Relaxed crystal structures

MgMnTe2 (P3m1), relaxed in r2SCAN+rVV10:
{"group": "P3m1", "cell": {"a": 4.561, "c": 7.063}, "sites": [["Mn", "1c", "2/3", "1/3", 0.636], ["Mg", "1b", "1/3", "2/3", 0.3481], ["Te", "1b", "1/3", "2/3", 0.7514], ["Te", "1c", "2/3", "1/3", 0.2343]]}

Li2Mn2Te3 (P-3m1), relaxed in r2SCAN+rVV10:
{"group": "P-3m1", "cell": {"a": 4.498, "c": 10.79}, "sites": [["Te", "1a", 0, 0, 0], ["Mn", "2c", 0, 0, 0.2701], ["Li", "2d", "1/3", "2/3", 0.0899], ["Te", "2d", "1/3", "2/3", 0.3416]]}

Li4MnTe3 (P-3m1), relaxed in r2SCAN+rVV10:
{"group": "P-3m1", "cell": {"a": 4.539, "c": 22.021}, "sites": [["Te", "2d", "1/3", "2/3", 0.0853], ["Te", "2c", 0, 0, 0.2558], ["Te", "2d", "2/3", "1/3", 0.4225], ["Mn", "2c", 0, 0, 0.3884], ["Li", "2d", "2/3", "1/3", 0.0422], ["Li", "2c", 0, 0, 0.128], ["Li", "2d", "1/3", "2/3", 0.2132], ["Li", "2d", "2/3", "1/3", 0.2995]]}

Li4MnTe3 (P-3m1), relaxed in HSE06+D3:
{"group": "P-3m1", "cell": {"a": 4.453, "c": 21.253}, "sites": [["Te", "2d", "1/3", "2/3", 0.0852], ["Te", "2c", 0, 0, 0.2548], ["Te", "2d", "2/3", "1/3", 0.4267], ["Mn", "2c", 0, 0, 0.3897], ["Li", "2d", "2/3", "1/3", 0.0428], ["Li", "2c", 0, 0, 0.1268], ["Li", "2d", "1/3", "2/3", 0.2135], ["Li", "2d", "2/3", "1/3", 0.3004]]}

Mg4MnBi2Te2 (P3m1), relaxed in r2SCAN+rVV10:
{"group": "P3m1", "cell": {"a": 4.606, "c": 14.443}, "sites": [["Mg", "1a", 0, 0, 0], ["Bi", "1b", "1/3", "2/3", 0.115], ["Mn", "1c", "2/3", "1/3", 0.1852], ["Mg", "1b", "1/3", "2/3", 0.3204], ["Te", "1c", "2/3", "1/3", 0.3782], ["Te", "1b", "1/3", "2/3", 0.6146], ["Mg", "1c", "2/3", "1/3", 0.6732], ["Mg", "1b", "1/3", "2/3", 0.8123], ["Bi", "1c", "2/3", "1/3", 0.8848]]}

Mg10MnBi6Te2 (P3m1), relaxed in r2SCAN+rVV10:
{"group": "P3m1", "cell": {"a": 4.628, "c": 29.169}, "sites": [["Mg", "1a", 0, 0, 0], ["Bi", "1b", "1/3", "2/3", 0.0564], ["Mg", "1c", "2/3", "1/3", 0.0942], ["Mg", "1b", "1/3", "2/3", 0.1591], ["Bi", "1c", "2/3", "1/3", 0.197], ["Mg", "1a", 0, 0, 0.2534], ["Bi", "1b", "1/3", "2/3", 0.3101], ["Mn", "1c", "2/3", "1/3", 0.3443], ["Mg", "1b", "1/3", "2/3", 0.4118], ["Te", "1c", "2/3", "1/3", 0.4398], ["Te", "1b", "1/3", "2/3", 0.5564], ["Mg", "1c", "2/3", "1/3", 0.585], ["Mg", "1b", "1/3", "2/3", 0.6542], ["Bi", "1c", "2/3", "1/3", 0.6896], ["Mg", "1a", 0, 0, 0.7466], ["Bi", "1b", "1/3", "2/3", 0.8031], ["Mg", "1c", "2/3", "1/3", 0.8408], ["Mg", "1b", "1/3", "2/3", 0.9058], ["Bi", "1c", "2/3", "1/3", 0.9436]]}

Li3MnBiTe (R-3m), relaxed in r2SCAN+rVV10:
{"group": "R-3m", "cell": {"a": 4.623, "c": 45.649}, "sites": [["Te", "6c", 0, 0, 0.374], ["Bi", "6c", 0, 0, 0.1234], ["Mn", "6c", 0, 0, 0.4369], ["Li", "6c", 0, 0, 0.3121], ["Li", "6c", 0, 0, 0.0619], ["Li", "6c", 0, 0, 0.1871]]}

MnAl2Te4 (P-3m1), relaxed in r2SCAN+rVV10:
{"group": "P-3m1", "cell": {"a": 4.184, "c": 14.043}, "sites": [["Mn", "1a", 0, 0, 0], ["Te", "2d", "1/3", "2/3", 0.1076], ["Al", "2d", "1/3", "2/3", 0.2876], ["Te", "2d", "2/3", "1/3", 0.3727]]}

Mg10MnBi6Te2 (P3m1), relaxed in r2SCAN+rVV10:
{"group": "P3m1", "cell": {"a": 4.647, "c": 30.105}, "sites": [["Bi", "1b", "1/3", "2/3", 0], ["Mg", "1c", "2/3", "1/3", 0.0405], ["Mg", "1b", "1/3", "2/3", 0.1043], ["Bi", "1c", "2/3", "1/3", 0.1371], ["Mg", "1a", 0, 0, 0.1984], ["Bi", "1b", "1/3", "2/3", 0.2465], ["Mn", "1c", "2/3", "1/3", 0.2839], ["Mg", "1b", "1/3", "2/3", 0.3451], ["Bi", "1c", "2/3", "1/3", 0.3787], ["Mg", "1a", 0, 0, 0.4391], ["Bi", "1b", "1/3", "2/3", 0.489], ["Mg", "1c", "2/3", "1/3", 0.5274], ["Mg", "1b", "1/3", "2/3", 0.5934], ["Bi", "1c", "2/3", "1/3", 0.6219], ["Mg", "1c", "2/3", "1/3", 0.7154], ["Te", "1b", "1/3", "2/3", 0.7466], ["Mg", "1b", "1/3", "2/3", 0.8377], ["Te", "1a", 0, 0, 0.8685], ["Mg", "1a", 0, 0, 0.9592]]}

Mg10MnBi6Te2 (Pm), relaxed in r2SCAN+rVV10:
{"group": "Pm", "cell": {"a": 8.006, "b": 4.626, "c": 29.205, "beta": 90.01}, "sites": [["Mg", "1a", 0, 0, 0], ["Mg", "1b", 0.5055, 0.5, 0.001], ["Bi", "1a", 0.327, 0, 0.057], ["Bi", "1b", 0.8464, 0.5, 0.0572], ["Mg", "1a", 0.666, 0, 0.0924], ["Mn", "1b", 0.1767, 0.5, 0.0967], ["Mn", "1a", 0.3293, 0, 0.1541], ["Mg", "1b", 0.8401, 0.5, 0.1585], ["Bi", "1a", 0.6597, 0, 0.1936], ["Bi", "1b", 0.179, 0.5, 0.1938], ["Mg", "1a", 0.0006, 0, 0.2498], ["Mg", "1b", 0.5059, 0.5, 0.2508], ["Bi", "1a", 0.3346, 0, 0.3072], ["Bi", "1b", 0.8376, 0.5, 0.3071], ["Mg", "1a", 0.6687, 0, 0.3422], ["Mg", "1b", 0.1704, 0.5, 0.3431], ["Mg", "1a", 0.3353, 0, 0.4117], ["Mg", "1b", 0.8366, 0.5, 0.4118], ["Te", "1a", 0.6693, 0, 0.44], ["Te", "1b", 0.1694, 0.5, 0.4408], ["Te", "1a", 0.3366, 0, 0.5574], ["Te", "1b", 0.8363, 0.5, 0.5572], ["Mg", "1a", 0.6701, 0, 0.5859], ["Mg", "1b", 0.1698, 0.5, 0.5859], ["Mg", "1a", 0.3365, 0, 0.6551], ["Mg", "1b", 0.8364, 0.5, 0.6549], ["Bi", "1a", 0.6702, 0, 0.6904], ["Bi", "1b", 0.1697, 0.5, 0.6904], ["Mg", "1a", 0.003, 0, 0.7474], ["Mg", "1b", 0.5032, 0.5, 0.7474], ["Bi", "1a", 0.3364, 0, 0.8035], ["Bi", "1b", 0.8364, 0.5, 0.8041], ["Mg", "1a", 0.6695, 0, 0.8415], ["Mg", "1b", 0.1704, 0.5, 0.8415], ["Mg", "1a", 0.3354, 0, 0.9061], ["Mg", "1b", 0.8371, 0.5, 0.9068], ["Bi", "1a", 0.6683, 0, 0.9443], ["Bi", "1b", 0.1712, 0.5, 0.9442]]}
